Relaxed point defects in Cd4ZnTe5 (R3m)

Each is one defect in a periodic cell, named by the atoms that it adds and removes. Nearby atoms may have rearranged, and its site needn't be the most stable one. Unless it was free, the lattice is the bulk crystal's, which may come from another functional.

Ge in place of one Te atom (Cd64GeTe79Zn16, charge -1, atomic moments summing to 0.6 μB), relaxed in r2SCAN+rVV10:
160
Lattice="-18.1708 0 0 -9.0854 -15.7364 0 -9.0854 5.2455 18.6466" pbc="T T T"
Cd -20.453 -11.807 0.004
Cd -18.166 -7.842 0.005
Cd -11.357 -3.936 0.003
Cd -13.652 -0.026 0.029
Cd -9.079 0.001 0.001
Te -22.731 -13.116 0.985
Te -18.173 -13.111 0.998
Te -13.623 -13.119 0.987
Te -9.092 -13.122 1.035
Te -20.44 -9.176 0.99
Te -15.903 -9.178 0.996
Te -11.363 -9.186 0.988
Te -6.805 -9.201 0.965
Te -9.081 -5.255 0.99
Te -18.179 -5.216 0.981
Te -13.645 -5.231 0.992
Te -4.51 -5.225 0.964
Te -15.941 -1.28 1.033
Te -11.352 -1.315 1.007
Te -6.807 -1.313 0.996
Te -2.225 -1.271 1.008
Cd -27.264 -13.1 3.833
Cd -22.726 -13.113 3.791
Cd -18.173 -13.114 3.81
Cd -13.625 -13.112 3.791
Cd -24.99 -9.188 3.779
Cd -20.447 -9.174 3.801
Cd -15.901 -9.173 3.807
Cd -11.359 -9.174 3.798
Cd -22.704 -5.237 3.78
Cd -18.175 -5.231 3.788
Cd -13.64 -5.242 3.802
Cd -9.09 -5.249 3.802
Cd -20.452 -1.308 3.801
Cd -15.9 -1.313 3.828
Cd -11.36 -1.311 3.818
Cd -6.815 -1.316 3.808
Te -27.26 -10.475 4.819
Te -22.719 -10.491 4.792
Te -18.176 -10.488 4.797
Te -13.628 -10.49 4.796
Te -24.979 -6.559 4.777
Te -20.441 -6.553 4.797
Te -15.911 -6.552 4.805
Te -11.365 -6.552 4.806
Te -22.717 -2.627 4.814
Te -18.182 -2.621 4.817
Te -13.628 -2.627 4.822
Te -9.088 -2.629 4.809
Te -20.451 1.312 4.818
Te -15.903 1.316 4.818
Te -11.366 1.315 4.802
Te -6.813 1.308 4.798
Zn -22.695 -10.502 7.431
Zn -18.156 -10.495 7.437
Zn -13.606 -10.501 7.432
Zn -24.961 -6.569 7.42
Zn -20.423 -6.566 7.436
Zn -15.889 -6.567 7.445
Zn -11.342 -6.564 7.444
Zn -22.694 -2.636 7.45
Zn -18.156 -2.634 7.447
Zn -9.069 -2.633 7.445
Zn -20.428 1.304 7.449
Zn -15.882 1.305 7.448
Zn -11.341 1.304 7.44
Zn -6.793 1.3 7.434
Zn -27.237 -10.495 7.456
Zn -13.612 -2.634 7.456
Te -29.515 -11.807 8.205
Te -24.97 -11.806 8.203
Te -20.432 -11.807 8.186
Te -15.882 -11.81 8.165
Te -27.242 -7.866 8.192
Te -22.702 -7.876 8.177
Te -18.161 -7.878 8.203
Te -13.62 -7.877 8.193
Te -24.974 -3.947 8.191
Te -20.429 -3.947 8.207
Te -15.891 -3.945 8.206
Te -11.346 -3.941 8.215
Te -22.702 -0.01 8.204
Te -18.159 -0.008 8.202
Te -13.614 -0.006 8.203
Te -9.073 -0.009 8.187
Cd -29.54 -11.809 11.033
Cd -24.972 -11.804 11.032
Cd -20.444 -11.768 11.011
Cd -15.908 -11.788 10.979
Cd -27.262 -7.859 11.017
Cd -22.718 -7.866 10.997
Cd -18.196 -7.905 11.036
Cd -13.643 -7.867 11.02
Cd -20.437 -3.956 11.035
Cd -15.921 -3.955 11.033
Cd -24.983 -3.927 11.016
Cd -11.373 -3.925 11.045
Cd -22.71 0.018 11.03
Cd -18.169 -0.007 11.026
Cd -13.628 0.017 11.029
Cd -9.095 -0.007 11.015
Te -29.536 -9.177 12.019
Te -24.996 -9.173 12.016
Te -20.483 -9.169 12.041
Te -15.903 -9.193 12.028
Te -18.179 -5.276 12.046
Te -13.643 -5.252 12.045
Te -27.263 -5.236 12.024
Te -22.728 -5.25 12.024
Te -24.987 -1.305 12.02
Te -20.445 -1.323 12.021
Te -15.898 -1.322 12.023
Te -11.365 -1.302 12.049
Te -22.73 2.632 12.041
Te -18.171 2.621 12.02
Te -13.62 2.631 12.041
Te -9.085 2.627 11.976
Cd -16.059 -9.576 14.843
Cd -29.551 -9.164 14.833
Cd -25.022 -9.153 14.833
Cd -27.296 -5.208 14.84
Cd -22.727 -5.234 14.846
Cd -20.419 -1.36 14.838
Cd -25 -1.281 14.838
Cd -15.905 -1.337 14.842
Cd -18.14 2.623 14.837
Cd -8.883 2.991 14.774
Cd -20.325 -9.306 14.899
Cd -18.168 -5.358 14.879
Cd -13.725 -5.302 14.87
Cd -11.36 -1.191 14.876
Cd -22.672 2.577 14.869
Cd -13.587 2.643 14.875
Te -27.283 -10.491 15.833
Te -22.761 -10.463 15.824
Te -15.937 -6.792 15.79
Te -20.495 -6.597 15.813
Te -29.56 -6.546 15.835
Te -25.027 -6.528 15.83
Te -18.156 -2.699 15.824
Te -27.283 -2.587 15.837
Te -22.731 -2.607 15.83
Te -13.613 -2.636 15.814
Te -24.999 1.334 15.822
Te -20.391 1.266 15.835
Te -15.87 1.296 15.825
Te -11.207 1.469 15.779
Te -31.778 -10.531 15.855
Ge -18.299 -10.427 15.917
Cd -18.146 -10.441 18.451
Cd -24.976 -6.561 18.643
Cd -20.418 -6.57 18.617
Cd -15.939 -6.584 18.594
Cd -22.716 -2.612 18.644
Cd -18.17 -2.634 18.638
Cd -13.624 -2.611 18.63
Cd -15.894 1.311 18.641
Cd -24.99 1.37 18.636
Cd -11.342 1.385 18.587
Cd -13.598 5.225 18.632
